Relaxed structures from a DFT study of the gas-phase oxidative addition RhCl(PF3)2 + H2 → RhH2Cl(PF3)2

They can include metastable forms and fragments. Learned potentials proposed many of the starting structures.

A free molecule (1 Cl, 6 F, 2 H, 2 P and 1 Rh atoms, singlet), relaxed in ωB97X-D3(BJ):
12
pbc="F F F"
Rh -0.031 0.029 0.018
Cl -1.555 1.548 0.908
F 2.133 -1.178 2.142
P 0.928 -0.207 2.009
F 1.543 1.052 2.667
F 0.054 -0.726 3.176
F -0.38 -0.599 -3.165
P -0.959 0.237 -1.992
F -2.457 -0.123 -2.137
F -0.95 1.638 -2.65
H 0.356 -1.413 -0.325
H 1.317 -0.258 -0.651

An intermediate (1 Cl, 6 F, 2 H, 2 P and 1 Rh atoms, singlet), relaxed in ωB97X-D3(BJ):
12
pbc="F F F"
Rh -0.045 -0.168 -0.86
Cl -0.279 1.21 -2.699
F -0.949 -1.278 2.006
P 0.162 -1.339 0.914
F 0.262 -2.89 0.766
F 1.39 -1.111 1.846
F 0.974 2.759 -0.123
P -0.116 1.713 0.197
F -0.005 1.719 1.753
F -1.389 2.574 0.046
H -0.405 -1.618 -1.909
H 0.4 -1.572 -1.937
